Relaxed point defects in Al3PS5Cu2Cd (P-4)

Each is one defect in a periodic cell, named by the atoms that it adds and removes. Nearby atoms may have rearranged, and its site needn't be the most stable one. Unless it was free, the lattice is the bulk crystal's, which may come from another functional.

One Al vacancy (Al23Cd8Cu16P8S40, charge -3), relaxed in r2SCAN:
95
Lattice="7.624 7.624 0 -7.624 7.624 0 0 0 16.3333" pbc="T T T"
Al -1.93 1.954 0.018
Al -1.912 5.688 0.006
Al -5.682 9.561 0.002
Al -1.924 9.57 0.016
Al 1.934 13.299 0.041
Al 1.935 5.671 0.072
S -3.793 5.708 1.293
S 3.839 5.705 1.308
S -3.806 9.528 1.275
S 3.813 9.551 1.277
P 0.012 1.913 1.36
P -0.017 5.713 1.395
P 0.017 9.538 1.358
P -0.037 13.333 1.369
Cu -3.79 3.807 2.626
Cu 3.743 3.787 2.636
Cu -3.792 7.628 2.605
Cu 3.737 7.641 2.606
Al -0.008 0.009 2.744
Al 0.104 3.801 2.813
Al 0.099 7.637 2.8
Al -0.009 11.426 2.758
S -1.898 3.78 3.964
S 1.932 3.83 3.976
S -5.701 7.58 3.952
S -1.903 7.649 3.958
S 1.932 7.611 3.958
S 5.703 7.649 3.952
S -1.918 11.41 3.964
S 1.922 11.478 3.958
Cu 1.852 1.934 5.165
Al -5.717 5.717 5.25
Al -1.903 9.524 5.25
Cu 1.855 9.496 5.168
Al -1.904 1.907 5.251
Cu -1.81 5.719 5.312
Cu 5.714 5.722 5.305
S 3.78 5.7 6.444
S -0.05 1.898 6.536
S -3.833 5.709 6.483
S 0.116 5.705 6.472
S -3.799 9.524 6.476
S -0.048 9.546 6.536
S 3.823 9.548 6.479
S 0.068 13.332 6.536
Cd 3.817 7.506 8.038
Cd -3.774 3.795 8.142
Cd -0.01 3.937 8.098
Cd 3.826 3.926 8.073
Cd -0.01 7.495 8.067
Cd -3.778 7.637 8.116
Cd 7.585 7.632 8.158
Cd -0.036 11.421 8.184
S 1.917 3.762 9.819
S -1.897 7.601 9.819
S 5.691 7.602 9.826
S -5.707 7.652 9.788
S 1.914 7.68 9.774
S 1.919 11.414 9.827
S -1.898 3.826 9.863
S -1.927 11.448 9.871
Al -5.713 9.523 11.043
Al 1.911 9.512 11.039
Cu -5.717 5.732 11.097
Al -1.903 5.729 11.055
Cu 1.906 5.735 11.058
Al 5.716 5.729 11.059
Cu -1.898 9.508 11.139
Cu 5.72 9.514 11.139
S 0.049 1.916 12.375
S -3.777 5.705 12.362
S -0.022 5.706 12.357
S 3.836 5.705 12.353
S -3.853 9.539 12.371
S 0.053 9.538 12.377
S 3.766 9.537 12.374
S -0.03 13.328 12.367
Al -7.615 7.62 13.6
Al -3.813 7.619 13.591
Al 0.011 7.615 13.601
Al 3.807 7.614 13.591
Cu -3.814 3.813 13.737
Cu 3.806 3.817 13.734
Cu 0.009 3.817 13.75
Cu 0.004 11.437 13.751
S -1.91 3.813 15.024
S 1.918 3.825 15.046
P -5.709 7.594 14.974
P -1.907 7.641 14.958
P 1.915 7.588 14.979
P 5.715 7.653 14.955
S -1.915 11.428 15.022
S 1.915 11.451 15.038
Al 5.666 5.69 16.317
Al 1.943 9.56 16.33

One Al vacancy (Al23Cd8Cu16P8S40, charge -2, atomic moments summing to 0.8 μB), relaxed in r2SCAN:
95
Lattice="7.624 7.624 0 -7.624 7.624 0 0 0 16.3333" pbc="T T T"
Al -1.92 1.946 0.012
Al -1.923 9.577 0.011
Al 1.942 13.298 0.029
Al 1.927 5.674 0.055
S -3.79 5.706 1.303
S 3.845 5.707 1.294
S -3.81 9.537 1.288
S 3.815 9.545 1.284
P 0.02 1.914 1.362
P -0.024 5.712 1.39
P 0.015 9.534 1.359
P -0.016 13.339 1.371
Cu -3.801 3.81 2.614
Cu 3.722 3.798 2.614
Cu -3.8 7.623 2.593
Cu 3.724 7.638 2.586
Al 7.605 7.635 2.741
Al -0.014 11.427 2.748
Al 0.074 3.806 2.799
Al 0.074 7.632 2.783
S -5.702 7.585 3.949
S 1.94 7.647 3.936
S -1.907 3.784 3.962
S 1.936 3.793 3.957
S 5.697 7.648 3.957
S -1.907 7.651 3.954
S -1.919 11.407 3.961
S 1.92 11.473 3.959
Cu 1.857 1.922 5.182
Cu 1.859 9.503 5.183
Al -1.905 1.91 5.253
Al -5.709 5.718 5.275
Cu -1.81 5.721 5.316
Cu 5.709 5.717 5.312
Al -1.908 9.523 5.254
S 3.768 5.701 6.429
S -0.052 1.899 6.538
S -3.823 5.708 6.49
S 0.126 5.702 6.451
S -3.795 9.527 6.49
S -0.052 9.544 6.537
S 3.83 9.54 6.489
S 0.064 13.332 6.535
Cd 3.825 3.944 8.088
Cd -0.008 3.951 8.106
Cd -0.006 7.48 8.073
Cd 3.816 7.487 8.053
Cd -3.78 7.633 8.137
Cd -3.776 3.796 8.162
Cd 7.592 7.629 8.172
Cd -0.029 11.424 8.196
S 1.914 3.771 9.817
S -1.891 7.6 9.818
S 5.692 7.601 9.825
S -5.707 7.653 9.797
S 1.913 7.675 9.775
S 1.919 11.411 9.836
S -1.892 3.823 9.861
S -1.924 11.445 9.868
Al -5.711 9.531 11.043
Al 1.911 9.507 11.044
Cu -5.718 5.731 11.102
Al -1.9 5.727 11.056
Cu 1.908 5.736 11.066
Al 5.718 5.727 11.059
Cu -1.897 9.506 11.139
Cu 5.724 9.512 11.139
S 0.052 1.919 12.377
S -3.776 5.705 12.361
S -0.021 5.701 12.362
S 3.839 5.704 12.357
S -3.851 9.533 12.373
S 0.051 9.542 12.379
S 3.771 9.545 12.372
S -0.03 13.329 12.371
Al -7.617 7.624 13.596
Al -3.807 7.616 13.591
Al 0.015 7.615 13.593
Al 3.806 7.619 13.58
Cu -3.811 3.816 13.736
Cu 3.807 3.813 13.729
Cu 0.006 3.815 13.753
Cu 0.005 11.438 13.752
S -1.911 3.808 15.032
S 1.92 3.828 15.044
P -5.709 7.597 14.974
P -1.898 7.649 14.962
P 1.918 7.589 14.979
P 5.711 7.646 14.956
S -1.916 11.432 15.023
S 1.919 11.446 15.04
Al 1.94 1.94 16.323
Al -1.918 5.69 16.326
Al 1.939 9.558 16.323
Al -1.932 13.313 16.31

One interstitial S atom (Al24Cd8Cu16P8S41, charge -2), loosely relaxed in r2SCAN:
97
Lattice="7.624 7.624 0 -7.624 7.624 0 0 0 16.3333" pbc="T T T"
Al 1.88 5.705 0.041
Al 1.879 13.266 0.039
S -3.792 5.725 1.187
S 3.836 5.696 1.186
S -3.835 9.542 1.243
S 3.825 9.538 1.238
P 0.02 1.914 1.336
P 0.011 9.536 1.332
P -0.039 5.842 1.435
P -0.042 13.203 1.435
Cu 3.995 7.591 2.447
Cu -3.621 3.842 2.459
Cu 3.687 3.842 2.511
Cu -3.932 7.598 2.49
Al -0.027 3.864 2.669
Al -0.027 15.196 2.654
Al -0.015 7.856 3.023
Al -0.02 11.205 3.028
S 2.174 7.404 3.804
S 2.17 11.659 3.803
S 1.855 3.825 3.903
S -5.767 7.611 3.89
S -2.156 7.586 3.901
S -2.155 11.474 3.907
S -1.886 3.793 3.965
S 5.736 7.642 3.955
S 0.169 9.526 4.705
Cu 2.396 9.564 4.951
Cu 1.599 1.902 5.089
Al -1.896 1.904 5.217
Cu -1.876 5.747 5.225
Al 2.002 5.685 5.2
Al -5.623 5.754 5.199
Al -2.035 9.532 5.232
Cu -1.876 13.318 5.224
S -4.156 9.53 6.291
S 3.83 5.648 6.533
S -3.793 5.767 6.533
S 0.103 5.784 6.466
S 3.9 9.535 6.541
S 0.104 13.255 6.463
S -0.118 1.912 6.573
S -1.307 9.545 7.437
Cd 3.847 7.566 8.134
Cd -3.688 7.8 8.089
Cd -3.691 11.249 8.113
Cd 0.048 15.169 8.12
Cd -3.771 3.864 8.165
Cd 0.051 3.884 8.151
Cd 0.043 7.629 8.178
Cd 0.052 11.437 8.212
S -1.866 3.813 9.839
S 1.965 3.786 9.809
S 5.753 7.596 9.791
S -5.661 7.664 9.762
S 1.95 7.657 9.801
S 1.955 11.421 9.85
S -1.913 7.495 9.91
S -1.913 11.536 9.945
Al -5.715 9.519 11.039
Al -1.917 5.663 11.132
Cu 1.911 5.715 11.096
Cu -5.7 5.774 11.099
Al 5.71 5.774 11.123
Cu -1.917 9.51 11.1
Al 1.929 9.521 11.068
Cu 5.733 9.501 11.103
S 0.05 9.548 12.338
S 0.046 1.925 12.353
S -3.801 5.67 12.399
S -0.01 5.687 12.375
S 3.826 5.731 12.386
S -3.862 9.532 12.361
S 3.8 9.532 12.365
S -0.007 13.352 12.368
Al 0.015 0.014 13.593
Al -3.827 7.61 13.592
Al 0.009 7.633 13.57
Al 3.812 7.628 13.62
Cu 0.009 3.804 13.744
Cu 3.793 3.809 13.73
Cu 0.009 11.436 13.726
Cu 3.822 11.41 13.759
P -1.902 7.663 14.923
S -1.893 3.822 15.023
S 1.899 3.844 15.033
P -5.727 7.582 14.975
P 1.898 7.613 14.958
P 5.737 7.639 14.958
S -1.913 11.411 14.98
S 1.91 11.435 15.012
Al 1.938 1.944 16.286
Al -1.916 1.954 16.315
Al -1.889 5.727 16.305
Al -1.919 9.574 16.33
Al 1.915 9.566 16.311
Al -1.89 13.272 16.3

One interstitial S atom (Al24Cd8Cu16P8S41, charge -1, atomic moments summing to 0.8 μB), loosely relaxed in r2SCAN:
97
Lattice="7.624 7.624 0 -7.624 7.624 0 0 0 16.3333" pbc="T T T"
Al 1.89 5.708 0.034
Al 1.887 13.267 0.032
S -3.793 5.726 1.216
S 3.837 5.693 1.213
S -3.829 9.541 1.236
S 3.819 9.542 1.245
P 0.023 1.914 1.342
P 0.007 9.535 1.298
P -0.035 5.825 1.43
P -0.037 13.215 1.43
Cu -3.653 3.844 2.488
Cu 3.708 3.822 2.517
Cu -3.915 7.616 2.496
Cu 3.976 7.594 2.463
Al -0.02 3.856 2.677
Al -0.018 15.201 2.659
Al -0.026 7.822 2.947
Al -0.028 11.231 2.958
S 2.169 7.406 3.827
S 2.158 11.647 3.839
S 1.868 3.827 3.907
S -5.755 7.606 3.897
S -2.14 7.601 3.911
S -2.134 11.461 3.921
S -1.885 3.795 3.967
S 5.74 7.641 3.955
S 0.182 9.516 4.593
Cu 2.348 9.528 4.877
Cu 1.607 1.901 5.099
Al -1.866 1.904 5.217
Al 1.999 5.659 5.235
Al -5.626 5.776 5.237
Cu -1.869 5.755 5.221
Cu -1.869 13.313 5.223
Al -2.074 9.533 5.253
S -4.155 9.531 6.319
S 3.841 5.651 6.534
S -3.783 5.767 6.535
S 0.099 5.779 6.473
S 3.89 9.537 6.495
S 0.1 13.264 6.471
S -0.11 1.914 6.583
S -1.242 9.548 7.386
Cd 3.842 7.574 8.134
Cd -3.694 7.793 8.113
Cd -3.696 11.259 8.134
Cd 0.047 15.176 8.139
Cd -3.781 3.861 8.165
Cd 0.049 3.883 8.171
Cd 0.039 7.609 8.202
Cd 0.048 11.466 8.241
S -1.879 3.811 9.833
S 1.962 3.789 9.816
S 5.744 7.6 9.788
S -5.664 7.666 9.771
S 1.954 7.66 9.803
S -1.912 7.507 9.908
S 1.96 11.421 9.854
S -1.913 11.526 9.944
Al -5.717 9.523 11.048
Al -1.919 5.666 11.126
Cu 1.909 5.719 11.099
Cu -5.704 5.775 11.103
Al 5.707 5.773 11.119
Cu -1.914 9.509 11.111
Al 1.928 9.522 11.076
Cu 5.735 9.501 11.105
S 0.049 9.547 12.348
S 0.043 1.926 12.36
S -3.801 5.668 12.391
S -0.013 5.684 12.373
S 3.826 5.729 12.382
S -3.861 9.534 12.364
S 3.802 9.536 12.365
S -0.013 13.351 12.368
Al 0.013 0.012 13.594
Al -3.829 7.606 13.582
Al 0.007 7.626 13.57
Al 3.816 7.628 13.611
Cu 0.005 3.807 13.748
Cu 3.785 3.812 13.724
Cu 0.007 11.439 13.729
Cu 3.827 11.413 13.753
P -1.91 7.655 14.919
S -1.895 3.823 15.033
S 1.899 3.847 15.039
P -5.723 7.581 14.975
P 1.904 7.61 14.951
P 5.733 7.637 14.963
S -1.92 11.422 14.976
S 1.916 11.44 15.007
Al 1.936 1.942 16.281
Al -1.914 1.952 16.317
Al -1.897 5.727 16.305
Al -1.925 9.575 16.301
Al 1.92 9.565 16.289
Al -1.894 13.274 16.298

One interstitial P atom (Al24Cd8Cu16P9S40, charge +1), loosely relaxed in r2SCAN:
97
Lattice="7.624 7.624 0 -7.624 7.624 0 0 0 16.3333" pbc="T T T"
Al -1.901 1.944 0.027
Al -1.915 9.585 0.005
Al 1.952 13.28 0.004
S 3.713 5.595 1.105
S -3.795 5.685 1.301
S -3.796 9.55 1.288
S 3.806 9.553 1.298
P 0.081 1.935 1.367
P -0.044 5.707 1.355
P 0.038 9.542 1.361
P 0.008 13.337 1.373
Cu 3.318 7.563 2.242
Cu -3.701 7.622 2.529
Cu -3.773 3.81 2.642
Cu -3.749 11.436 2.609
Al -7.302 7.636 2.682
Al -0.052 7.626 2.71
Al 0.041 11.431 2.749
Al 0.049 3.826 2.759
S 4.898 6.553 3.487
S -1.881 3.807 3.989
S 1.976 3.879 3.975
S -5.48 7.628 4.001
S -1.911 7.618 3.99
S 1.806 7.66 3.996
S -1.851 11.314 4.026
S 1.953 11.494 3.98
P 6.249 7.808 4.256
Al -5.622 5.74 5.262
Cu -1.824 5.715 5.286
Al 1.953 5.752 5.271
Al -1.85 9.455 5.317
Cu -5.664 9.573 5.258
Cu 1.894 9.591 5.267
Cu -1.693 13.354 5.298
Al -1.861 2.12 5.489
S -3.769 5.708 6.533
S -3.743 9.543 6.533
S 0.075 2.021 6.627
S 0.1 5.733 6.554
S 3.831 5.715 6.551
S 0.005 9.544 6.582
S 3.815 9.586 6.564
S 0.147 13.349 6.594
Cd 0.025 0.072 8.221
Cd -3.789 7.631 8.177
Cd 0.028 7.625 8.214
Cd 3.824 7.638 8.189
Cd -3.798 11.434 8.22
Cd -3.82 3.853 8.256
Cd 0.065 3.913 8.301
Cd 0.008 11.415 8.26
S -1.894 7.597 9.827
S 5.731 7.6 9.821
S -5.681 7.668 9.832
S 1.935 7.672 9.842
S -1.893 3.843 9.874
S 1.966 3.815 9.919
S 1.913 11.444 9.9
S -1.898 11.47 9.88
Al -1.892 5.737 11.096
Al 5.742 5.741 11.1
Al -5.693 9.525 11.107
Cu -1.898 9.514 11.13
Al 1.92 9.538 11.103
Cu 5.726 9.516 11.127
Cu -5.698 5.771 11.159
Cu 1.933 5.772 11.166
S 0.037 1.911 12.366
S -3.759 5.705 12.384
S -0.018 5.715 12.38
S 3.874 5.718 12.388
S -3.819 9.54 12.383
S 0.034 9.563 12.368
S 3.799 9.553 12.374
S -0.012 13.336 12.388
Al -7.606 7.63 13.608
Al -3.798 7.622 13.6
Al -0.009 7.647 13.583
Al 3.826 7.638 13.594
Cu -3.8 3.811 13.738
Cu -0.038 3.804 13.715
Cu -3.796 11.436 13.73
Cu 0.007 11.441 13.748
S 1.889 3.784 14.949
P 1.901 7.617 14.939
S -1.912 3.791 15.041
P -5.697 7.593 14.976
P -1.901 7.652 14.976
P 5.728 7.663 14.977
S -1.898 11.434 15.023
S 1.923 11.442 15.013
Al 1.817 5.644 16.216
Al -1.959 5.681 16.304
Al -5.645 9.571 16.281
Al 1.944 9.569 16.288
Al -1.923 13.319 16.289

One interstitial P atom (Al24Cd8Cu16P9S40, charge +3), relaxed in r2SCAN:
97
Lattice="7.624 7.624 0 -7.624 7.624 0 0 0 16.3333" pbc="T T T"
S -3.827 9.548 1.188
S -3.795 5.714 1.301
P -0.027 5.714 1.336
S 3.827 5.7 1.302
S 3.803 9.54 1.306
P -0.032 13.33 1.334
P 0.008 1.918 1.361
P 0.05 9.542 1.363
Cu 3.838 3.848 2.603
Cu -3.795 7.582 2.588
Cu 3.812 7.624 2.577
Cu 3.81 11.435 2.598
Al -0.094 3.83 2.691
Al 0.062 7.615 2.686
Al 7.531 7.61 2.669
Al 0.062 11.45 2.708
P -4.016 9.523 3.704
S -1.945 3.79 3.973
S 1.834 3.967 3.965
S -5.796 7.464 3.961
S -1.834 7.609 4.006
S 1.937 7.622 3.958
S 5.68 7.653 3.959
S 1.938 11.434 3.972
S -1.832 11.461 4.022
Cu 1.842 1.904 5.137
Al -1.898 1.907 5.252
Cu -1.9 5.693 5.279
Al 1.881 5.838 5.343
Cu 5.731 5.765 5.279
Al -1.8 9.533 5.329
Cu 1.932 9.522 5.258
Al 1.876 13.22 5.347
S -0.001 1.912 6.495
S -3.845 5.704 6.515
S 3.782 5.723 6.514
S -3.752 9.535 6.517
S 3.869 9.537 6.504
S 0.007 5.736 6.554
S 0.03 9.538 6.57
S 0.005 13.312 6.562
Cd -0.001 3.814 8.21
Cd 3.794 3.864 8.233
Cd -7.619 7.625 8.191
Cd -3.83 7.576 8.211
Cd 0.008 7.628 8.241
Cd 3.822 7.649 8.189
Cd 3.823 11.413 8.212
Cd 0.005 11.431 8.267
S -1.919 7.599 9.824
S 5.727 7.597 9.814
S -5.727 7.655 9.826
S 1.929 7.657 9.831
S -1.898 3.823 9.851
S 1.892 3.797 9.854
S -1.922 11.441 9.859
S 1.928 11.426 9.865
Al 1.897 1.905 11.081
Cu -5.718 5.738 11.139
Al -1.901 5.718 11.078
Cu 1.905 5.737 11.129
Al 5.72 5.725 11.073
Cu -1.893 9.507 11.138
Al 1.916 9.53 11.085
Cu 5.722 9.508 11.129
S 0.027 1.928 12.376
S -3.777 5.704 12.362
S -0.026 5.692 12.368
S 3.846 5.705 12.354
S 0.037 9.547 12.376
S 3.79 9.549 12.367
S -3.842 9.552 12.351
S -0.034 13.318 12.369
Al -3.814 7.634 13.553
Al 0.014 7.615 13.575
Al 3.816 7.624 13.566
Al 7.612 7.62 13.572
Cu -3.813 3.815 13.719
Cu -0.006 3.815 13.747
Cu 3.811 3.814 13.691
Cu 0.008 11.435 13.742
P -5.715 7.589 14.941
P -1.913 7.649 14.938
S -1.922 3.806 15.027
S 1.924 3.832 15.005
P 1.92 7.602 14.956
P 5.71 7.65 14.958
S -1.924 11.429 15.001
S 1.922 11.451 15.029
Al 1.836 1.937 16.21
Al -1.939 5.697 16.27
Al 1.932 5.682 16.318
Al 5.682 5.688 16.268
Al -1.815 9.574 16.262
Al 1.974 9.56 16.287
Al 5.662 9.571 16.326
Al 1.93 13.306 16.324

One interstitial P atom (Al24Cd8Cu16P9S40, charge -1), loosely relaxed in r2SCAN:
97
Lattice="7.624 7.624 0 -7.624 7.624 0 0 0 16.3333" pbc="T T T"
Al -1.945 1.951 0.009
Al 1.926 5.667 -0.001
Al -1.937 9.573 0.005
P 0.014 1.914 1.339
S -3.815 5.738 1.262
P -0.049 5.71 1.326
S 3.809 5.683 1.263
S -3.815 9.54 1.296
P 0.021 9.539 1.348
S 3.782 9.541 1.275
P -0.05 13.339 1.325
Cu 3.733 7.6 2.512
Cu 3.733 11.463 2.53
Cu 3.806 3.809 2.6
Cu -3.82 7.63 2.581
Al -0.062 3.809 2.718
Al -0.036 7.612 2.695
Al 7.56 7.63 2.703
Al -0.036 11.451 2.709
S -2.025 3.821 3.878
S 1.865 3.861 3.896
S -5.761 7.578 3.89
S 1.881 7.562 3.911
S 5.598 7.617 3.87
S -1.932 7.654 3.948
S 1.881 11.5 3.919
S -1.931 11.412 3.956
Cu 1.231 1.905 4.918
Cu 1.796 9.528 5.092
Al 5.399 9.53 5.092
Cu -1.92 5.709 5.225
Al 1.869 5.701 5.25
Cu 5.705 5.735 5.227
Al -1.84 9.533 5.247
Al 1.87 13.36 5.25
S -0.528 1.913 6.433
S 3.619 9.539 6.448
S -3.864 5.712 6.484
S 0.011 5.684 6.51
S 3.759 5.715 6.482
S 0.036 9.538 6.521
S 0.013 13.366 6.512
S -5.322 9.546 6.872
P -3.222 9.54 7.042
Cd -7.331 7.744 8.049
Cd 0.289 3.696 8.075
Cd -3.704 3.781 8.145
Cd 0.027 7.612 8.15
Cd 3.92 7.659 8.116
Cd 0.025 11.45 8.176
Cd -3.64 7.451 8.34
Cd 3.983 3.993 8.361
S 5.863 7.587 9.718
S -1.764 3.816 9.77
S 1.987 7.66 9.778
S 1.985 11.412 9.817
S -5.641 7.601 9.92
S 1.982 3.849 9.954
S -1.729 7.528 9.968
S -1.732 11.505 9.998
Cu -1.844 1.867 11.043
Al 1.965 9.521 11.042
Al -1.791 5.626 11.114
Al -5.657 9.526 11.083
Al -1.793 13.433 11.1
Cu -5.666 5.67 11.172
Cu 1.954 5.806 11.171
Cu -1.828 9.508 11.172
S 3.846 9.542 12.324
S 0.065 1.925 12.36
S -3.703 5.663 12.373
S 0.049 5.662 12.444
S 3.923 5.743 12.361
S -3.788 9.541 12.375
S 0.122 9.545 12.39
S 0.036 13.356 12.437
Al 0.034 0.038 13.616
Al -3.775 7.605 13.562
Al 0.034 7.619 13.595
Al 3.838 7.647 13.576
Cu 3.826 11.401 13.724
Cu -3.792 11.454 13.707
Cu 0.028 3.766 13.784
Cu 0.013 11.437 13.761
S -1.908 3.794 15.023
S 1.949 3.81 15.026
P -5.675 7.61 14.957
P 1.936 7.6 14.962
P -1.889 7.656 14.95
P 5.725 7.664 14.962
S -1.907 11.42 15.015
S 1.931 11.449 15.022
Al -1.958 5.691 16.279
Al 5.664 5.687 16.278
Al -5.664 9.559 16.309
Al 1.939 9.564 16.291
Al 1.924 13.309 16.331

One interstitial P atom (Al24Cd8Cu16P9S40, charge -3), loosely relaxed in r2SCAN:
97
Lattice="7.624 7.624 0 -7.624 7.624 0 0 0 16.3333" pbc="T T T"
Al -1.94 1.944 0.02
Al 1.915 1.931 0.002
Al -1.93 9.566 0.025
Al 1.895 9.554 0.023
Al 1.852 5.697 0.08
Al 1.853 13.257 0.074
S -3.813 5.708 1.209
S 3.812 5.697 1.211
S -3.849 9.531 1.274
S 3.805 9.531 1.285
P -0.014 1.9 1.377
P -0.007 9.524 1.37
P -0.073 5.837 1.458
P -0.073 13.193 1.457
Cu -3.657 3.842 2.51
Cu 3.651 3.84 2.524
Cu -3.965 7.582 2.505
Cu 3.96 7.58 2.493
Al -0.078 3.862 2.697
Al 7.548 7.553 2.689
Al -0.043 7.853 3.073
Al -0.045 11.191 3.075
S 1.808 3.839 3.901
S 2.141 7.386 3.851
S -5.81 7.585 3.892
S -2.187 7.555 3.906
S -2.186 11.483 3.908
S 2.139 11.652 3.852
S -1.922 3.789 4.01
S 5.698 7.631 4.001
S 0.116 9.522 4.738
Cu 1.417 1.897 5.024
Cu 2.348 9.524 4.984
Al -2.156 9.522 5.212
Al 1.981 5.662 5.26
Al -5.642 5.755 5.252
Cu -1.872 5.755 5.284
Al 5.68 9.521 5.266
Cu -1.874 13.29 5.277
S -4.327 9.522 6.179
S 0.102 5.8 6.531
S 0.103 13.225 6.519
S -0.184 1.903 6.627
S 3.82 5.612 6.58
S -3.805 5.79 6.58
S 3.847 9.525 6.586
P -1.546 9.532 7.429
Cd -3.596 7.903 8.091
Cd -3.602 11.133 8.109
Cd -3.786 3.88 8.202
Cd 0.068 3.897 8.191
Cd 3.836 7.534 8.173
Cd 0.012 7.789 8.183
Cd 0.024 11.256 8.204
Cd 0.072 15.138 8.156
S 2.006 3.764 9.811
S 1.933 7.634 9.837
S 5.759 7.583 9.822
S -5.616 7.662 9.77
S -1.866 3.797 9.875
S 1.936 11.418 9.88
S -1.889 7.463 10.034
S -1.887 11.547 10.058
Al -5.708 9.509 11.049
Cu 1.926 5.68 11.116
Cu -5.69 5.78 11.118
Al 1.929 9.51 11.083
Cu 5.735 9.482 11.128
Al -1.903 5.631 11.2
Al 5.724 5.778 11.182
Cu -1.917 9.503 11.162
S 0.052 1.917 12.377
S 0.017 5.649 12.433
S 3.826 5.736 12.437
S -3.881 9.516 12.406
S 0.064 9.535 12.383
S 3.797 9.522 12.393
S 0.013 13.368 12.421
S -3.81 5.638 12.452
Al 0.012 0.024 13.636
Al -3.839 7.592 13.621
Al 0.005 7.615 13.597
Al 3.796 7.629 13.659
Cu 0.011 3.775 13.792
Cu 3.768 3.8 13.758
Cu -0.002 11.434 13.751
Cu 3.793 11.379 13.802
P -1.912 7.655 14.949
P -5.736 7.577 15.02
P 1.882 7.606 15.001
P 5.724 7.634 14.995
S -1.93 11.4 15.001
S -1.908 3.804 15.052
S 1.892 3.83 15.086
S 1.885 11.42 15.056
Al -1.912 5.718 16.326
Al -1.913 13.258 16.324

One interstitial P atom (Al24Cd8Cu16P9S40, charge +2, atomic moments summing to 0.6 μB), relaxed in r2SCAN:
97
Lattice="7.624 7.624 0 -7.624 7.624 0 0 0 16.3333" pbc="T T T"
Al -1.93 1.95 0.009
S -3.775 9.544 1.151
S -3.791 5.702 1.288
P -0.015 5.712 1.334
S 3.83 5.713 1.289
S 3.821 9.539 1.303
P -0.017 13.337 1.332
P 0.048 1.914 1.373
P 0.068 9.542 1.36
Cu 3.828 3.867 2.597
Cu -3.799 7.563 2.586
Cu 3.813 7.626 2.585
Cu 3.812 11.433 2.603
Al -0.068 3.833 2.708
Al 0.055 7.613 2.693
Al 7.553 7.605 2.693
Al 0.054 11.453 2.712
P -4.142 9.525 3.64
S -1.939 3.784 3.971
S 1.831 3.997 3.998
S -5.798 7.435 3.993
S -1.841 7.562 3.971
S 1.938 7.636 3.96
S 5.685 7.655 3.964
S 1.937 11.422 3.97
S -1.844 11.499 3.981
Cu 1.864 1.903 5.241
Al -1.958 9.531 5.218
Cu -1.872 5.673 5.282
Cu 5.753 5.772 5.283
Cu 1.876 9.525 5.277
Al 5.712 9.531 5.255
Al 1.886 5.858 5.351
Al 1.884 13.2 5.355
S -0.033 1.914 6.523
S -3.828 5.692 6.517
S 3.796 5.732 6.517
S -0.092 9.538 6.494
S 3.841 9.538 6.499
S 0.023 5.74 6.577
S -3.803 9.536 6.585
S 0.02 13.306 6.58
Cd 0.006 3.821 8.222
Cd 3.799 3.871 8.239
Cd -7.614 7.618 8.198
Cd -3.826 7.567 8.215
Cd 3.821 7.649 8.185
Cd -0.018 7.677 8.202
Cd -0.019 11.383 8.228
Cd 3.819 11.412 8.21
S -1.914 7.593 9.832
S 5.722 7.599 9.818
S -5.725 7.656 9.836
S 1.907 7.667 9.809
S 1.906 11.42 9.848
S -1.904 3.818 9.856
S 1.897 3.802 9.87
S -1.915 11.448 9.869
Al 1.903 1.905 11.087
Cu -5.714 5.729 11.132
Al -1.897 5.715 11.078
Al 5.726 5.729 11.077
Cu 1.909 5.757 11.124
Cu -1.893 9.508 11.139
Al 1.914 9.53 11.077
Cu 5.725 9.507 11.137
S 0.032 1.926 12.38
S -3.773 5.698 12.363
S -0.021 5.693 12.366
S 3.848 5.714 12.356
S -3.839 9.548 12.357
S 0.043 9.547 12.372
S 3.786 9.553 12.364
S -0.026 13.32 12.369
Al -3.806 7.628 13.555
Al 0.026 7.616 13.57
Al 3.827 7.632 13.571
Al -0.002 15.243 13.576
Cu -3.807 3.814 13.728
Cu -0.003 3.815 13.747
Cu 3.815 3.817 13.694
Cu 0.014 11.434 13.738
P -5.707 7.59 14.943
P -1.897 7.644 14.929
S -1.912 3.802 15.031
S 1.927 3.832 15.003
P 1.93 7.603 14.954
P 5.722 7.655 14.964
S -1.912 11.438 14.993
S 1.926 11.445 15.024
Al 1.882 1.939 16.222
Al -1.792 9.578 16.247
Al -1.927 5.695 16.273
Al 1.936 5.68 16.314
Al 1.987 9.561 16.291
Al -1.93 13.312 16.272
Al 1.937 13.3 16.318
